Relaxed structures from a DFT study of these cases:
- butylsilane adsorbed on amorphous Al2O3 with 7.2 OH per nm²
- the reaction O-H* + SiH3(nBu) → O-SiH2(nBu)* + H2 (SiH3(nBu) = butylsilane) on amorphous Al2O3 with 7.2 OH per nm²
- the reaction SiH3(nBu) → SiH2(nBu)* + H* (SiH3(nBu) = butylsilane) on amorphous Al2O3 with 7.2 OH per nm²

They can include metastable forms and reference structures, such as a clean host or a free molecule. Learned potentials proposed many of the starting structures, and made any amorphous part.

A slab (Al36H14O61), relaxed in r2SCAN+rVV10 with the first 52 atoms held:
111
Lattice="10.3634 0 0 -0.0736 10.699 0 0 0 35" pbc="T T F"
H 0.559 4.656 6
H 9.607 0.713 6.198
H 5.632 10.403 6.731
O 0.467 5.129 6.828
O 9.748 10.666 6.761
H 9.216 6.821 7.071
O 5.081 10.394 7.52
H 5.85 3.325 7.611
H 1.074 0.032 7.696
O 8.667 6.339 7.703
O 9.895 2.857 7.856
O 7.309 9.059 7.923
O 7.394 1.112 8.008
O 5.21 2.731 8.013
O 2.407 3.369 8.13
Al 9.449 4.684 8.081
Al 1.776 5.05 8.104
O 2.843 6.349 8.106
Al 8.641 10.293 8.097
O 1.708 0.529 8.281
Al 1.059 2.227 8.485
Al 5.694 1.061 8.626
O 7.882 4.029 8.639
O 9.609 8.793 8.656
Al 8.473 2.212 8.85
Al 5.698 9.097 8.78
Al 8.071 7.672 8.858
O 3.776 9.044 9.201
Al 3.864 3.176 9.336
O 0.419 4.942 9.326
O 9.387 0.712 9.424
Al 3.141 7.388 9.432
O 4.031 1.361 9.509
O 6.329 7.542 9.528
Al 2.936 10.63 9.5
O 5.972 10.427 9.972
Al 6.879 4.149 10.114
O 0.801 2.328 10.245
O 5.134 4.168 10.174
Al 10.305 8.272 10.16
O 1.593 7.613 10.329
O 9.011 7.104 10.36
O 7.605 2.534 10.503
O 2.728 4.054 10.619
Al 0.226 0.58 10.739
O 4.096 6.629 10.674
Al 0.954 4.024 10.782
O 1.936 10.629 10.955
O 7.274 5.504 11.122
Al 5.875 6.843 11.183
O 9.971 9.604 11.252
Al 4.009 4.947 11.604
Al 5.887 10.122 11.642
Al 8.892 5.934 11.7
O 10.055 4.546 11.953
Al 8.014 1.817 12.088
Al 1.987 7.267 12.083
O 9.744 1.33 12.21
O 6.371 8.449 12.192
O 4.387 10.534 12.5
O 6.889 0.553 12.577
O 2.476 5.649 12.569
O 5.234 5.971 12.621
O 0.264 7.42 12.661
Al 2.551 10.396 12.689
O 4.512 3.569 12.771
Al 10.094 9.122 12.897
O 2.732 8.533 13.064
O 7.631 3.125 13.179
O 2.306 1.428 13.323
O 8.611 5.926 13.511
O 0.877 10.225 13.532
Al 0.396 1.205 13.71
Al 3.491 2.588 13.832
Al 6.01 3.334 13.782
Al 9.671 4.359 13.809
Al 7.061 8.505 13.872
Al 5.343 0.233 14.043
O 8.812 8.618 13.961
O 0.301 2.914 14.343
Al 2.266 5.354 14.312
Al 5.127 6.141 14.326
O 5.069 1.911 14.497
O 0.546 5.511 14.534
Al 9.955 7.037 14.459
H 1.246 3.25 14.659
O 2.62 3.737 14.8
O 6.488 7.144 14.806
O 6.618 9.99 14.787
O 9.396 0.921 14.919
O 6.044 4.715 14.919
O 3.489 6.568 14.88
Al 2.843 8.335 14.934
O 3.882 9.989 14.905
Al 7.64 5.626 15.094
O 0.977 8.044 15.172
O 8.653 4.134 15.342
Al 8.045 10.649 15.652
Al 9.169 2.509 15.862
O 8.852 6.737 15.942
H 3.883 10.066 15.876
H 0.817 8.394 16.056
H 8.569 7.582 16.349
O 7.613 1.557 16.364
O 3.002 8.621 16.689
O 8.497 9.415 16.786
H 7.004 1.771 17.07
O 10.12 2.464 17.289
H 3.001 7.883 17.296
H 0.332 3.189 17.526
H 8.967 9.67 17.581

A slab (Al36C4H24O61Si), relaxed in r2SCAN+rVV10 with the first 52 atoms held:
126
Lattice="10.3634 0 0 -0.0736 10.699 0 0 0 35" pbc="T T F"
H 0.559 4.656 6
H 9.607 0.713 6.198
H 5.632 10.403 6.731
O 0.467 5.129 6.828
O 9.748 10.666 6.761
H 9.216 6.821 7.071
O 5.081 10.394 7.52
H 5.85 3.325 7.611
H 1.074 0.032 7.696
O 8.667 6.339 7.703
O 9.895 2.857 7.856
O 7.309 9.059 7.923
O 7.394 1.112 8.008
O 5.21 2.731 8.013
O 2.407 3.369 8.13
Al 9.449 4.684 8.081
Al 1.776 5.05 8.104
O 2.843 6.349 8.106
Al 8.641 10.293 8.097
O 1.708 0.529 8.281
Al 1.059 2.227 8.485
Al 5.694 1.061 8.626
O 7.882 4.029 8.639
O 9.609 8.793 8.656
Al 8.473 2.212 8.85
Al 5.698 9.097 8.78
Al 8.071 7.672 8.858
O 3.776 9.044 9.201
Al 3.864 3.176 9.336
O 0.419 4.942 9.326
O 9.387 0.712 9.424
Al 3.141 7.388 9.432
O 4.031 1.361 9.509
O 6.329 7.542 9.528
Al 2.936 10.63 9.5
O 5.972 10.427 9.972
Al 6.879 4.149 10.114
O 0.801 2.328 10.245
O 5.134 4.168 10.174
Al 10.305 8.272 10.16
O 1.593 7.613 10.329
O 9.011 7.104 10.36
O 7.605 2.534 10.503
O 2.728 4.054 10.619
Al 0.226 0.58 10.739
O 4.096 6.629 10.674
Al 0.954 4.024 10.782
O 1.936 10.629 10.955
O 7.274 5.504 11.122
Al 5.875 6.843 11.183
O 9.971 9.604 11.252
Al 4.009 4.947 11.604
Al 5.89 10.114 11.644
Al 8.891 5.936 11.698
O 10.058 4.552 11.955
Al 8.011 1.813 12.087
Al 1.986 7.268 12.084
O 9.742 1.33 12.207
O 6.38 8.444 12.204
O 4.386 10.522 12.499
O 6.891 0.543 12.58
O 2.478 5.65 12.568
O 5.231 5.971 12.619
O 0.264 7.423 12.657
Al 2.547 10.392 12.69
O 4.503 3.562 12.759
Al 10.089 9.124 12.899
O 2.724 8.532 13.073
O 7.615 3.121 13.166
O 2.298 1.424 13.316
O 8.618 5.939 13.51
O 0.869 10.226 13.541
Al 0.389 1.208 13.711
Al 3.483 2.583 13.822
Al 5.999 3.315 13.769
Al 9.698 4.374 13.808
Al 7.071 8.502 13.894
Al 5.334 0.222 14.045
O 8.823 8.605 13.977
O 0.309 2.92 14.34
Al 2.277 5.352 14.311
Al 5.124 6.139 14.322
O 5.053 1.901 14.486
O 0.561 5.527 14.534
Al 9.952 7.048 14.453
H 1.256 3.249 14.664
O 2.626 3.735 14.797
O 6.497 7.126 14.808
O 6.61 9.984 14.799
O 9.377 0.937 14.912
O 6.032 4.7 14.893
O 3.49 6.57 14.881
Al 2.837 8.335 14.948
O 3.874 9.987 14.909
Al 7.628 5.608 15.063
O 0.966 8.047 15.189
O 8.658 4.138 15.316
Al 8.074 0.015 15.669
Al 9.148 2.521 15.84
O 8.872 6.692 15.939
H 3.869 10.088 15.878
H 0.755 8.498 16.016
O 7.523 1.656 16.258
O 3.025 8.626 16.695
O 8.462 9.66 16.944
H 6.947 1.867 16.993
H 4.544 4.195 17.098
O 10.072 2.44 17.284
H 6.866 5.147 17.267
H 2.828 7.939 17.331
H 4.909 6.672 17.455
Si 9.16 6.746 17.57
H 9.053 10.033 17.602
H 0.109 3.223 17.657
H 7.03 7.789 17.9
H 10.163 7.797 17.873
C 4.309 4.681 18.048
H 3.239 4.9 18.043
H 9.775 5.446 17.972
C 6.643 5.67 18.215
C 5.143 5.942 18.238
C 7.503 6.931 18.389
H 4.494 3.962 18.851
H 6.907 4.932 18.98
H 4.889 6.428 19.187
H 7.594 7.187 19.448

A slab (Al36C4H24O61Si), relaxed in r2SCAN+rVV10 with the first 52 atoms held:
126
Lattice="10.3634 0 0 -0.0736 10.699 0 0 0 35" pbc="T T F"
H 0.559 4.656 6
H 9.607 0.713 6.198
H 5.632 10.403 6.731
O 0.467 5.129 6.828
O 9.748 10.666 6.761
H 9.216 6.821 7.071
O 5.081 10.394 7.52
H 5.85 3.325 7.611
H 1.074 0.032 7.696
O 8.667 6.339 7.703
O 9.895 2.857 7.856
O 7.309 9.059 7.923
O 7.394 1.112 8.008
O 5.21 2.731 8.013
O 2.407 3.369 8.13
Al 9.449 4.684 8.081
Al 1.776 5.05 8.104
O 2.843 6.349 8.106
Al 8.641 10.293 8.097
O 1.708 0.529 8.281
Al 1.059 2.227 8.485
Al 5.694 1.061 8.626
O 7.882 4.029 8.639
O 9.609 8.793 8.656
Al 8.473 2.212 8.85
Al 5.698 9.097 8.78
Al 8.071 7.672 8.858
O 3.776 9.044 9.201
Al 3.864 3.176 9.336
O 0.419 4.942 9.326
O 9.387 0.712 9.424
Al 3.141 7.388 9.432
O 4.031 1.361 9.509
O 6.329 7.542 9.528
Al 2.936 10.63 9.5
O 5.972 10.427 9.972
Al 6.879 4.149 10.114
O 0.801 2.328 10.245
O 5.134 4.168 10.174
Al 10.305 8.272 10.16
O 1.593 7.613 10.329
O 9.011 7.104 10.36
O 7.605 2.534 10.503
O 2.728 4.054 10.619
Al 0.226 0.58 10.739
O 4.096 6.629 10.674
Al 0.954 4.024 10.782
O 1.936 10.629 10.955
O 7.274 5.504 11.122
Al 5.875 6.843 11.183
O 9.971 9.604 11.252
Al 4.009 4.947 11.604
Al 5.889 10.113 11.643
Al 8.892 5.936 11.698
O 10.059 4.552 11.955
Al 8.01 1.813 12.088
Al 1.987 7.268 12.084
O 9.741 1.329 12.208
O 6.38 8.445 12.204
O 4.386 10.522 12.498
O 6.889 0.544 12.581
O 2.478 5.65 12.568
O 5.232 5.972 12.619
O 0.264 7.422 12.657
Al 2.548 10.393 12.691
O 4.503 3.562 12.759
Al 10.09 9.124 12.898
O 2.725 8.532 13.072
O 7.614 3.12 13.166
O 2.299 1.425 13.316
O 8.618 5.938 13.509
O 0.869 10.226 13.541
Al 0.388 1.208 13.711
Al 3.483 2.583 13.822
Al 5.999 3.317 13.769
Al 9.699 4.374 13.808
Al 7.072 8.503 13.894
Al 5.337 0.224 14.043
O 8.823 8.605 13.976
O 0.311 2.92 14.339
Al 2.278 5.353 14.311
Al 5.124 6.14 14.322
O 5.054 1.902 14.487
O 0.562 5.526 14.533
Al 9.952 7.048 14.451
H 1.256 3.249 14.663
O 2.627 3.736 14.798
O 6.498 7.127 14.808
O 6.612 9.985 14.8
O 9.377 0.938 14.914
O 6.033 4.702 14.893
O 3.49 6.571 14.881
Al 2.837 8.336 14.947
O 3.875 9.988 14.907
Al 7.628 5.608 15.062
O 0.967 8.046 15.187
O 8.658 4.138 15.315
Al 8.074 0.014 15.672
Al 9.147 2.521 15.842
O 8.873 6.692 15.938
H 3.87 10.088 15.876
H 0.758 8.495 16.017
O 7.525 1.656 16.263
O 3.021 8.63 16.694
O 8.461 9.656 16.945
H 6.951 1.865 17
H 4.613 4.12 17.093
O 10.071 2.445 17.286
H 6.906 5.112 17.267
H 2.829 7.941 17.33
H 4.922 6.604 17.463
Si 9.172 6.74 17.567
H 9.062 10.022 17.598
H 0.115 3.228 17.652
H 7.03 7.756 17.915
H 10.164 7.802 17.871
C 4.361 4.598 18.043
H 3.288 4.796 18.03
H 9.805 5.447 17.958
C 6.675 5.628 18.217
C 5.17 5.873 18.242
C 7.517 6.901 18.396
H 4.553 3.881 18.845
H 6.951 4.891 18.978
H 4.907 6.349 19.193
H 7.61 7.15 19.456

A slab (Al36C4H26O61Si), relaxed in r2SCAN+rVV10 with the first 52 atoms held:
128
Lattice="10.3634 0 0 -0.0736 10.699 0 0 0 35" pbc="T T F"
H 0.559 4.656 6
H 9.607 0.713 6.198
H 5.632 10.403 6.731
O 0.467 5.129 6.828
O 9.748 10.666 6.761
H 9.216 6.821 7.071
O 5.081 10.394 7.52
H 5.85 3.325 7.611
H 1.074 0.032 7.696
O 8.667 6.339 7.703
O 9.895 2.857 7.856
O 7.309 9.059 7.923
O 7.394 1.112 8.008
O 5.21 2.731 8.013
O 2.407 3.369 8.13
Al 9.449 4.684 8.081
Al 1.776 5.05 8.104
O 2.843 6.349 8.106
Al 8.641 10.293 8.097
O 1.708 0.529 8.281
Al 1.059 2.227 8.485
Al 5.694 1.061 8.626
O 7.882 4.029 8.639
O 9.609 8.793 8.656
Al 8.473 2.212 8.85
Al 5.698 9.097 8.78
Al 8.071 7.672 8.858
O 3.776 9.044 9.201
Al 3.864 3.176 9.336
O 0.419 4.942 9.326
O 9.387 0.712 9.424
Al 3.141 7.388 9.432
O 4.031 1.361 9.509
O 6.329 7.542 9.528
Al 2.936 10.63 9.5
O 5.972 10.427 9.972
Al 6.879 4.149 10.114
O 0.801 2.328 10.245
O 5.134 4.168 10.174
Al 10.305 8.272 10.16
O 1.593 7.613 10.329
O 9.011 7.104 10.36
O 7.605 2.534 10.503
O 2.728 4.054 10.619
Al 0.226 0.58 10.739
O 4.096 6.629 10.674
Al 0.954 4.024 10.782
O 1.936 10.629 10.955
O 7.274 5.504 11.122
Al 5.875 6.843 11.183
O 9.971 9.604 11.252
Al 4.009 4.947 11.604
Al 5.904 10.109 11.646
Al 8.887 5.94 11.698
O 10.039 4.545 11.946
Al 8.01 1.832 12.095
Al 2.007 7.297 12.079
O 9.732 1.339 12.199
O 6.365 8.411 12.211
O 4.392 10.522 12.485
O 6.896 0.554 12.584
O 2.481 5.67 12.552
O 4.489 3.526 12.713
O 5.268 5.911 12.652
O 0.314 7.485 12.67
Al 2.549 10.403 12.684
Al 10.095 9.16 12.9
O 2.768 8.552 13.054
O 7.597 3.144 13.207
O 2.263 1.454 13.281
O 8.669 6.045 13.477
O 0.882 10.251 13.532
Al 0.385 1.234 13.694
Al 5.948 3.27 13.727
Al 3.451 2.586 13.796
Al 9.569 4.458 13.823
Al 7.084 8.384 13.886
Al 5.334 0.183 14.036
O 8.814 8.692 13.979
O 0.198 2.959 14.339
Al 2.246 5.37 14.285
O 5.036 1.866 14.438
Al 5.123 6.106 14.353
Al 9.99 7.068 14.408
O 0.537 5.521 14.545
H 1.116 3.295 14.659
O 2.602 3.753 14.752
O 3.492 6.579 14.85
O 6.586 9.89 14.762
O 9.389 0.925 14.884
O 6.544 6.996 14.863
Al 2.863 8.349 14.925
O 3.84 10.023 14.902
O 5.574 4.482 15.114
O 1.031 8.071 15.147
O 8.562 4.22 15.379
Al 8.048 10.599 15.554
Al 9.092 2.525 15.809
Al 7.733 5.785 15.776
H 3.836 10.122 15.871
O 9.077 6.945 16.004
H 0.871 8.313 16.067
O 7.543 1.515 16.224
H 8.838 7.827 16.396
H 4.186 2.866 16.604
Si 5.122 4.001 16.715
O 3.075 8.6 16.682
O 8.53 9.454 16.777
H 6.923 1.733 16.923
H 2.26 5.445 16.969
H 6.955 5.635 17.148
O 10.024 2.499 17.252
H 3.009 7.866 17.291
H 6.33 3.455 17.371
H 4.539 6.33 17.375
H 0.042 3.312 17.582
H 8.963 9.786 17.565
C 4.288 5.327 17.73
C 2.773 5.148 17.891
H 2.53 4.088 18.026
H 0.18 6.054 18.203
H 4.774 5.246 18.712
H 2.42 7.002 18.954
C 0.665 5.764 19.139
C 2.176 5.937 19.052
H 0.404 4.721 19.342
H 0.233 6.366 19.941
H 2.647 5.614 19.987
